Relaxed surfaces of CaY2O9Sr6 (P-31m)

Miller indices refer to the conventional cell with roughly a = 6.1 Å, c = 8.8 Å. A slab's termination, or an adsorbate's site, needn't be the most stable one. Unless it was free, the lattice is the bulk crystal's, which may come from another functional.

A (2-1-12) slab (5 Ca, 45 O, 30 Sr and 10 Y atoms), relaxed in r2SCAN+rVV10:
90
Lattice="10.5568 0 0 0 10.6665 0 0 0 25.6791" pbc="T T F"
Sr 3.523 7.137 7.425
Sr 7.034 7.137 7.425
Sr 0 7.151 7.53
Sr 0 3.563 7.605
Sr 3.514 3.557 7.609
Sr 7.042 3.557 7.609
O 1.757 5.375 7.839
O 5.278 5.396 7.83
O 8.799 5.375 7.839
Ca 0 10.652 7.823
O 1.87 1.542 7.898
O 5.278 1.471 7.919
O 8.687 1.542 7.898
Y 3.52 10.631 7.909
Y 7.037 10.631 7.909
O 5.278 9.063 8.038
O 1.846 8.998 8.112
O 8.711 8.998 8.112
O 0 3.6 10.222
Sr 5.278 5.425 10.244
O 3.467 10.53 10.201
O 7.09 10.53 10.201
Sr 1.748 1.819 10.319
Sr 5.278 1.828 10.338
Sr 8.809 1.819 10.319
O 3.526 3.607 10.251
O 7.031 3.607 10.251
Sr 1.757 5.397 10.26
Sr 8.8 5.397 10.26
Y 1.755 8.887 10.337
Ca 5.278 8.877 10.335
Y 8.801 8.887 10.337
O 0 10.471 10.288
O 0 7.346 10.369
O 3.458 7.298 10.519
O 7.099 7.298 10.519
O 1.805 8.803 12.724
O 8.752 8.803 12.724
O 1.761 1.851 12.84
O 5.278 1.851 12.84
O 8.796 1.851 12.84
Sr 0 3.667 12.813
Sr 3.527 3.659 12.827
Sr 7.03 3.659 12.827
Ca 0 7.184 12.84
Y 3.518 7.184 12.84
Y 7.038 7.184 12.84
O 5.278 8.757 12.801
Sr 0 0.034 12.866
Sr 3.527 0.042 12.852
Sr 7.03 0.042 12.852
O 5.278 5.611 12.878
O 1.805 5.565 12.955
O 8.752 5.565 12.955
O 3.458 7.069 15.16
O 7.099 7.069 15.16
Sr 5.278 1.873 15.341
Y 1.755 5.48 15.342
Ca 5.278 5.49 15.344
Y 8.801 5.48 15.342
O 0 7.022 15.31
O 3.526 0.094 15.428
O 7.031 0.094 15.428
Sr 1.748 1.882 15.36
Sr 8.809 1.882 15.36
O 0 3.896 15.391
Sr 5.278 8.943 15.435
Sr 1.757 8.971 15.419
Sr 8.8 8.971 15.419
O 0 0.101 15.458
O 3.467 3.837 15.478
O 7.09 3.837 15.478
O 5.278 5.305 17.641
O 1.846 5.37 17.567
O 8.711 5.37 17.567
O 1.87 2.159 17.782
O 5.278 2.23 17.76
O 8.687 2.159 17.782
Y 3.52 3.737 17.77
Y 7.037 3.737 17.77
O 1.757 8.993 17.84
O 5.278 8.971 17.849
O 8.799 8.993 17.84
Ca 0 3.716 17.856
Sr 0 0.138 18.074
Sr 3.514 0.144 18.071
Sr 7.042 0.144 18.071
Sr 0 7.216 18.149
Sr 3.523 7.231 18.254
Sr 7.034 7.231 18.254

A (10-11) slab (6 Ca, 54 O, 36 Sr and 12 Y atoms), relaxed in r2SCAN+rVV10:
108
Lattice="6.095 0 0 0 20.4438 0 0 0 28.9779" pbc="T T F"
Sr 4.873 20.363 6.954
Sr 3.033 14.543 7.091
Sr 1.189 3.362 7.375
Sr 3.127 10.152 7.405
Ca 0.295 7.285 7.795
O 0.024 1.515 8.177
O 3.341 12.422 8.16
O 2.154 8.272 8.574
O 5.511 18.681 8.591
O 1.238 5.391 8.744
Sr 5.62 13.125 8.688
O 4.395 15.364 8.902
Sr 1.362 20.12 8.99
Y 0.098 16.684 9.153
Y 3.171 6.405 9.265
O 5.232 7.399 9.914
O 3.159 0.81 10.069
O 1.21 14.786 10.133
O 2.038 17.689 10.108
Sr 4.997 2.26 10.153
O 0.271 11.482 10.183
O 4.238 4.651 10.255
Sr 2.383 12.482 10.392
Sr 1.005 9.227 10.477
Sr 4.197 19.2 10.547
Y 3.147 15.809 10.645
Y 0.118 5.524 10.684
O 0.069 0.084 11.426
O 2.12 6.714 11.365
O 5.132 16.923 11.368
O 3.049 10.365 11.587
O 0.94 3.657 11.707
O 4.03 13.901 11.754
Sr 2.03 1.42 12.022
Sr 4.093 8.228 12.044
Sr 5.132 11.624 12.144
Ca 3.096 4.695 12.196
Ca 0.073 14.909 12.158
Sr 1.065 18.364 12.195
O 5.214 5.832 12.943
O 6.089 9.408 12.981
O 2.132 16.04 12.978
O 3.071 19.618 13.016
O 4.087 2.745 13.155
O 1.081 13.002 13.239
Sr 5.077 0.477 13.605
Y 6.086 3.83 13.702
Sr 1.054 7.268 13.694
Sr 2.023 10.69 13.717
Sr 4.094 17.453 13.739
Y 3.057 14.087 13.754
O 1.984 4.892 14.428
O 1.045 1.9 14.491
O 3.047 8.519 14.489
O 4.111 12.145 14.55
O 5.05 15.138 14.487
O 0 18.741 14.489
Y 3.038 2.951 15.224
Sr 2.001 20.028 15.238
Sr 4.072 6.348 15.261
Sr 5.04 9.769 15.284
Y 0.009 13.208 15.276
Sr 1.018 16.561 15.373
O 5.014 4.036 15.739
O 2.008 14.292 15.823
O 3.963 0.997 16
O 0.006 7.63 15.997
O 0.881 11.205 16.035
O 3.024 17.863 15.962
Ca 6.022 2.128 16.82
Sr 0.963 5.413 16.834
Ca 2.999 12.342 16.781
Sr 5.03 19.117 16.783
Sr 2.002 8.81 16.934
Sr 4.065 15.617 16.956
O 2.065 3.136 17.224
O 5.155 13.38 17.271
O 3.046 6.672 17.391
O 0.963 0.114 17.61
O 3.975 10.323 17.613
O 6.026 16.953 17.551
Y 2.948 1.229 18.333
Y 5.977 11.513 18.294
Sr 1.898 18.281 18.431
Sr 5.09 7.811 18.501
Sr 3.712 4.555 18.586
O 1.857 12.386 18.722
O 4.885 2.252 18.845
O 5.824 5.556 18.795
Sr 1.098 14.777 18.825
O 2.936 16.227 18.909
O 4.057 19.792 18.87
O 0.863 9.638 19.064
Y 2.924 10.633 19.713
Y 5.997 0.354 19.825
Sr 4.733 17.361 19.988
O 1.7 1.673 20.076
O 4.857 11.647 20.234
Sr 0.475 3.913 20.29
O 3.941 8.766 20.404
O 0.584 18.8 20.387
O 2.754 4.616 20.818
O 6.071 15.522 20.801
Ca 5.8 9.752 21.183
Sr 2.968 6.885 21.573
Sr 4.906 13.676 21.603
Sr 3.062 2.494 21.887
Sr 1.222 17.119 22.024

A (2-1-11) slab (4 Ca, 36 O, 24 Sr and 8 Y atoms), relaxed in r2SCAN+rVV10 with the first 27 atoms held:
72
Lattice="10.5568 0 0 5.2784 9.2689 0 0 0 26.5215" pbc="T T F"
Sr 1.754 0.394 11.523
Sr 5.278 0.391 11.533
Sr 8.803 0.394 11.523
O 8.753 7.791 11.923
O 12.361 7.791 11.923
O 5.278 7.765 11.996
Y 7.038 6.263 12.494
Ca 10.557 6.263 12.494
Y 14.076 6.263 12.494
O 5.278 4.761 12.993
O 8.753 4.735 13.065
O 12.361 4.735 13.065
Sr 3.525 2.863 13.465
Sr 7.032 2.863 13.465
Sr 10.557 2.866 13.456
O 1.759 1.128 13.933
O 5.278 1.128 13.933
O 8.797 1.128 13.933
Sr 5.278 8.658 14.411
Sr 8.803 8.661 14.401
Sr 12.311 8.661 14.401
O 7.082 6.789 14.801
O 14.031 6.789 14.801
O 10.557 6.763 14.874
Ca 5.278 5.261 15.372
Y 8.797 5.261 15.372
Y 12.316 5.261 15.372
Sr 3.504 4.285 6.954
Sr 7.053 4.285 6.954
Sr 10.557 4.393 7.086
O 1.755 2.916 8.07
O 8.802 2.916 8.07
O 5.278 2.958 8.055
Sr 10.557 1.139 8.398
Sr 3.521 1.168 8.406
Sr 7.036 1.168 8.406
O 7.141 8.736 9.277
O 10.557 8.675 9.301
O 13.972 8.736 9.277
Ca 5.278 7.182 9.543
Y 8.789 7.186 9.59
Y 12.325 7.186 9.59
O 10.557 5.755 10.255
Sr 5.278 3.849 10.357
Sr 8.804 3.821 10.366
Sr 12.31 3.821 10.366
O 3.457 5.728 10.369
O 7.1 5.728 10.369
O 3.531 2.119 10.974
O 7.025 2.119 10.974
O 10.557 2.104 10.953
O 10.557 3.792 15.745
O 3.45 3.751 15.862
O 7.107 3.751 15.862
Sr 5.278 1.727 16.558
Sr 1.753 1.763 16.571
Sr 8.804 1.763 16.571
O 10.557 0.004 16.721
O 8.807 9.258 16.716
O 12.307 9.258 16.716
O 5.278 5.948 17.532
O 8.724 5.942 17.45
O 12.39 5.942 17.45
Sr 10.557 7.671 17.514
Sr 7.02 7.736 17.554
Sr 14.093 7.736 17.554
Y 3.514 4.346 18.176
Y 7.043 4.346 18.176
Ca 10.557 4.313 18.323
O 1.837 3.142 18.423
O 8.72 3.142 18.423
O 5.278 3.17 18.383

A (0001) slab (4 Ca, 36 O, 24 Sr and 8 Y atoms), relaxed in r2SCAN+rVV10 with the first 36 atoms held:
72
Lattice="6.095 0 0 0 10.5568 0 0 0 32.9072" pbc="T T F"
O 4.012 0 12.307
O 1.042 1.804 12.307
O 4.089 3.474 12.307
O 0.964 5.278 12.307
O 4.089 7.082 12.307
O 1.042 8.753 12.307
Ca 0 0 13.562
Y 3.047 1.759 13.562
Y 0 3.519 13.562
Ca 3.047 5.278 13.562
Y 0 7.038 13.562
Y 3.047 8.797 13.562
O 2.083 0 14.817
O 5.053 1.804 14.817
O 2.006 3.474 14.817
O 5.13 5.278 14.817
O 2.006 7.082 14.817
O 5.053 8.753 14.817
Sr 4.07 0 16.454
Sr 1.013 1.754 16.454
Sr 4.06 3.525 16.454
Sr 1.022 5.278 16.454
Sr 4.06 7.032 16.454
Sr 1.013 8.803 16.454
O 0 0 17.939
O 3.047 1.759 17.939
O 0 3.519 17.939
O 3.047 5.278 17.939
O 0 7.038 17.939
O 3.047 8.797 17.939
Sr 2.025 0 19.424
Sr 5.082 1.754 19.424
Sr 2.035 3.525 19.424
Sr 5.073 5.278 19.424
Sr 2.035 7.032 19.424
Sr 5.082 8.803 19.424
Sr 4.005 3.222 7.745
Sr 0.997 5.309 7.692
Sr 1.164 9.041 7.796
O 0.172 7.04 9.139
O 5.965 3.695 9.163
O 2.921 5.078 9.15
O 0.121 10.419 9.348
O 3.169 1.905 9.428
O 2.862 8.785 9.365
Sr 5.005 8.754 10.384
Sr 5.206 1.691 10.489
Sr 4.958 5.352 10.477
Sr 2.114 0.082 10.57
Sr 1.938 3.494 10.588
Sr 2.042 7.002 10.59
O 4.008 10.547 20.944
O 1.032 1.804 21.028
O 4.08 3.463 21.021
O 0.934 5.271 21.041
O 4.128 7.103 20.956
O 1.05 8.745 21.047
Y 3.012 1.772 22.343
Ca 3.002 5.222 22.341
Y 3.097 8.784 22.309
Y 5.991 3.517 22.472
Y 0.089 7.044 22.46
Ca 0.112 10.53 22.482
O 2.155 7.07 23.35
O 4.984 1.705 23.373
O 1.892 3.42 23.422
O 5.074 5.376 23.382
O 2.322 10.552 23.393
O 4.969 8.687 23.503
Sr 3.914 6.76 25.14
Sr 4.083 0.185 25.171
Sr 1.547 3.414 25.75
